Relaxed structures: Ti3AlN2

In Ti3AlN2, one Ti atom in 24 (6-fold site) was replaced by Mn, Mo or Bi. All runs used one cell of 48 atoms, in which the atoms and the lattice relaxed.

Mn substituting for Ti (6-fold site) in Ti3AlN2 (P63/mmc), 1 in 24, spin-polarized, relaxed in r2SCAN:
{"group": "P-3m1", "cell": {"a": 5.973, "c": 18.473}, "sites": [["Al", "2c", 0, 0, 0.2497], ["Al", "6i", 0.0021, 0.5011, 0.2502], ["Mn", "1a", 0, 0, 0], ["N", "2d", "1/3", "2/3", 0.0669], ["N", "2d", "1/3", "2/3", 0.4327], ["N", "6i", 0.1668, 0.3336, 0.5673], ["N", "6i", 0.1703, 0.3405, 0.9308], ["Ti", "1b", 0, 0, 0.5], ["Ti", "2d", "1/3", "2/3", 0.6296], ["Ti", "2d", "1/3", "2/3", 0.8689], ["Ti", "3e", 0, 0.5, 0], ["Ti", "3f", 0, 0.5, 0.5], ["Ti", "6i", 0.1659, 0.3319, 0.1282], ["Ti", "6i", 0.1666, 0.3332, 0.3709]]}

Mn substituting for Ti (6-fold site) in Ti3AlN2 (P63/mmc), 1 in 24, spin-polarized, relaxed in PBEsol:
{"group": "P-3m1", "cell": {"a": 5.945, "c": 18.288}, "sites": [["Al", "2c", 0, 0, 0.2493], ["Al", "6i", 0.0018, 0.5009, 0.2496], ["Mn", "1a", 0, 0, 0], ["N", "2d", "1/3", "2/3", 0.0669], ["N", "2d", "1/3", "2/3", 0.4323], ["N", "6i", 0.1668, 0.3336, 0.5677], ["N", "6i", 0.1685, 0.3371, 0.9315], ["Ti", "1b", 0, 0, 0.5], ["Ti", "2d", "1/3", "2/3", 0.6291], ["Ti", "2d", "1/3", "2/3", 0.8709], ["Ti", "3e", 0, 0.5, 0], ["Ti", "3f", 0, 0.5, 0.5], ["Ti", "6i", 0.1657, 0.3313, 0.1268], ["Ti", "6i", 0.1666, 0.3332, 0.3713]]}

Mn substituting for Ti (6-fold site) in Ti3AlN2 (P63/mmc), 1 in 24, spin-polarized, relaxed in r2SCAN+rVV10:
{"group": "P-3m1", "cell": {"a": 5.961, "c": 18.443}, "sites": [["Al", "2c", 0, 0, 0.2497], ["Al", "6i", 0.0021, 0.501, 0.2501], ["Mn", "1a", 0, 0, 0], ["N", "2d", "1/3", "2/3", 0.0669], ["N", "2d", "1/3", "2/3", 0.4327], ["N", "6i", 0.1668, 0.3335, 0.5672], ["N", "6i", 0.1702, 0.3403, 0.9309], ["Ti", "1b", 0, 0, 0.5], ["Ti", "2d", "1/3", "2/3", 0.6297], ["Ti", "2d", "1/3", "2/3", 0.8689], ["Ti", "3e", 0, 0.5, 0], ["Ti", "3f", 0, 0.5, 0.5], ["Ti", "6i", 0.166, 0.3319, 0.1283], ["Ti", "6i", 0.1666, 0.3332, 0.3708]]}

Mn substituting for Ti (6-fold site) in Ti3AlN2 (P63/mmc), 1 in 24, spin-polarized, relaxed in HSE06:
{"group": "P-3m1", "cell": {"a": 5.942, "c": 18.427}, "sites": [["Al", "2c", 0, 0, 0.2498], ["Al", "6i", 0.0021, 0.5011, 0.2505], ["Mn", "1a", 0, 0, 0], ["N", "2d", "1/3", "2/3", 0.0669], ["N", "2d", "1/3", "2/3", 0.4329], ["N", "6i", 0.1667, 0.3334, 0.567], ["N", "6i", 0.1714, 0.3427, 0.9305], ["Ti", "1b", 0, 0, 0.5], ["Ti", "2d", "1/3", "2/3", 0.6296], ["Ti", "2d", "1/3", "2/3", 0.8679], ["Ti", "3e", 0, 0.5, 0], ["Ti", "3f", 0, 0.5, 0.5], ["Ti", "6i", 0.1659, 0.3317, 0.1284], ["Ti", "6i", 0.1665, 0.3331, 0.371]]}

Mo substituting for Ti (6-fold site) in Ti3AlN2 (P63/mmc), 1 in 24, relaxed in r2SCAN:
{"group": "P-3m1", "cell": {"a": 5.971, "c": 18.478}, "sites": [["Al", "2c", 0, 0, 0.2498], ["Al", "6i", 0.0019, 0.501, 0.2503], ["Mo", "1a", 0, 0, 0], ["N", "2d", "1/3", "2/3", 0.0666], ["N", "2d", "1/3", "2/3", 0.4328], ["N", "6i", 0.1667, 0.3335, 0.5672], ["N", "6i", 0.1702, 0.3404, 0.9315], ["Ti", "1b", 0, 0, 0.5], ["Ti", "2d", "1/3", "2/3", 0.6294], ["Ti", "2d", "1/3", "2/3", 0.8696], ["Ti", "3e", 0, 0.5, 0], ["Ti", "3f", 0, 0.5, 0.5], ["Ti", "6i", 0.1659, 0.3317, 0.1286], ["Ti", "6i", 0.1666, 0.3331, 0.3707]]}

Mo substituting for Ti (6-fold site) in Ti3AlN2 (P63/mmc), 1 in 24, relaxed in PBEsol:
{"group": "P-3m1", "cell": {"a": 5.946, "c": 18.333}, "sites": [["Al", "2c", 0, 0, 0.2499], ["Al", "6i", 0.0016, 0.5008, 0.2504], ["Mo", "1a", 0, 0, 0], ["N", "2d", "1/3", "2/3", 0.0669], ["N", "2d", "1/3", "2/3", 0.4325], ["N", "6i", 0.1667, 0.3335, 0.5675], ["N", "6i", 0.1696, 0.3391, 0.9315], ["Ti", "1b", 0, 0, 0.5], ["Ti", "2d", "1/3", "2/3", 0.6285], ["Ti", "2d", "1/3", "2/3", 0.8704], ["Ti", "3e", 0, 0.5, 0], ["Ti", "3f", 0, 0.5, 0.5], ["Ti", "6i", 0.1661, 0.3322, 0.1282], ["Ti", "6i", 0.1666, 0.3332, 0.3716]]}

Mo substituting for Ti (6-fold site) in Ti3AlN2 (P63/mmc), 1 in 24, relaxed in r2SCAN+rVV10:
{"group": "P-3m1", "cell": {"a": 5.958, "c": 18.454}, "sites": [["Al", "2c", 0, 0, 0.2498], ["Al", "6i", 0.0018, 0.5009, 0.2503], ["Mo", "1a", 0, 0, 0], ["N", "2d", "1/3", "2/3", 0.0665], ["N", "2d", "1/3", "2/3", 0.4329], ["N", "6i", 0.1667, 0.3335, 0.5672], ["N", "6i", 0.1701, 0.3403, 0.9316], ["Ti", "1b", 0, 0, 0.5], ["Ti", "2d", "1/3", "2/3", 0.6295], ["Ti", "2d", "1/3", "2/3", 0.8695], ["Ti", "3e", 0, 0.5, 0], ["Ti", "3f", 0, 0.5, 0.5], ["Ti", "6i", 0.1659, 0.3318, 0.1288], ["Ti", "6i", 0.1666, 0.3331, 0.3706]]}

Mo substituting for Ti (6-fold site) in Ti3AlN2 (P63/mmc), 1 in 24, relaxed in HSE06:
{"group": "P-3m1", "cell": {"a": 5.945, "c": 18.366}, "sites": [["Al", "2c", 0, 0, 0.2495], ["Al", "6i", 0.0026, 0.5013, 0.2501], ["Mo", "1a", 0, 0, 0], ["N", "2d", "1/3", "2/3", 0.0664], ["N", "2d", "1/3", "2/3", 0.4328], ["N", "6i", 0.1668, 0.3336, 0.5672], ["N", "6i", 0.1714, 0.3429, 0.9312], ["Ti", "1b", 0, 0, 0.5], ["Ti", "2d", "1/3", "2/3", 0.6298], ["Ti", "2d", "1/3", "2/3", 0.8694], ["Ti", "3e", 0, 0.5, 0], ["Ti", "3f", 0, 0.5, 0.5], ["Ti", "6i", 0.1653, 0.3306, 0.1276], ["Ti", "6i", 0.1664, 0.3329, 0.3705]]}

Bi substituting for Ti (6-fold site) in Ti3AlN2 (P63/mmc), 1 in 24, relaxed in r2SCAN:
{"group": "P-3m1", "cell": {"a": 6.033, "c": 18.624}, "sites": [["Al", "2c", 0, 0, 0.2529], ["Al", "6i", 0.005, 0.5025, 0.254], ["Bi", "1a", 0, 0, 0], ["N", "2d", "1/3", "2/3", 0.0673], ["N", "2d", "1/3", "2/3", 0.4336], ["N", "6i", 0.1669, 0.3338, 0.5665], ["N", "6i", 0.1773, 0.3546, 0.9236], ["Ti", "1b", 0, 0, 0.5], ["Ti", "2d", "1/3", "2/3", 0.6273], ["Ti", "2d", "1/3", "2/3", 0.8625], ["Ti", "3e", 0, 0.5, 0], ["Ti", "3f", 0, 0.5, 0.5], ["Ti", "6i", 0.1666, 0.3331, 0.3735], ["Ti", "6i", 0.1691, 0.3381, 0.1333]]}

Bi substituting for Ti (6-fold site) in Ti3AlN2 (P63/mmc), 1 in 24, relaxed in PBEsol:
{"group": "P-3m1", "cell": {"a": 6.009, "c": 18.479}, "sites": [["Al", "2c", 0, 0, 0.253], ["Al", "6i", 0.0053, 0.5026, 0.2543], ["Bi", "1a", 0, 0, 0], ["N", "2d", "1/3", "2/3", 0.0678], ["N", "2d", "1/3", "2/3", 0.4333], ["N", "6i", 0.1669, 0.3339, 0.5667], ["N", "6i", 0.1777, 0.3554, 0.9231], ["Ti", "1b", 0, 0, 0.5], ["Ti", "2d", "1/3", "2/3", 0.6263], ["Ti", "2d", "1/3", "2/3", 0.8624], ["Ti", "3e", 0, 0.5, 0], ["Ti", "3f", 0, 0.5, 0.5], ["Ti", "6i", 0.1665, 0.333, 0.3745], ["Ti", "6i", 0.1692, 0.3383, 0.1327]]}

Bi substituting for Ti (6-fold site) in Ti3AlN2 (P63/mmc), 1 in 24, relaxed in r2SCAN+rVV10:
{"group": "P-3m1", "cell": {"a": 6.019, "c": 18.596}, "sites": [["Al", "2c", 0, 0, 0.2528], ["Al", "6i", 0.0049, 0.5025, 0.254], ["Bi", "1a", 0, 0, 0], ["N", "2d", "1/3", "2/3", 0.0673], ["N", "2d", "1/3", "2/3", 0.4336], ["N", "6i", 0.1669, 0.3338, 0.5665], ["N", "6i", 0.1774, 0.3547, 0.9238], ["Ti", "1b", 0, 0, 0.5], ["Ti", "2d", "1/3", "2/3", 0.6275], ["Ti", "2d", "1/3", "2/3", 0.8623], ["Ti", "3e", 0, 0.5, 0], ["Ti", "3f", 0, 0.5, 0.5], ["Ti", "6i", 0.1665, 0.3331, 0.3733], ["Ti", "6i", 0.169, 0.3381, 0.1334]]}

Bi substituting for Ti (6-fold site) in Ti3AlN2 (P63/mmc), 1 in 24, relaxed in HSE06:
{"group": "P-3m1", "cell": {"a": 6.002, "c": 18.534}, "sites": [["Al", "2c", 0, 0, 0.2529], ["Al", "6i", 0.0054, 0.5027, 0.254], ["Bi", "1a", 0, 0, 0], ["N", "2d", "1/3", "2/3", 0.0672], ["N", "2d", "1/3", "2/3", 0.4336], ["N", "6i", 0.167, 0.334, 0.5665], ["N", "6i", 0.1775, 0.3551, 0.9231], ["Ti", "1b", 0, 0, 0.5], ["Ti", "2d", "1/3", "2/3", 0.6274], ["Ti", "2d", "1/3", "2/3", 0.8624], ["Ti", "3e", 0, 0.5, 0], ["Ti", "3f", 0, 0.5, 0.5], ["Ti", "6i", 0.1665, 0.333, 0.3735], ["Ti", "6i", 0.1689, 0.3377, 0.133]]}
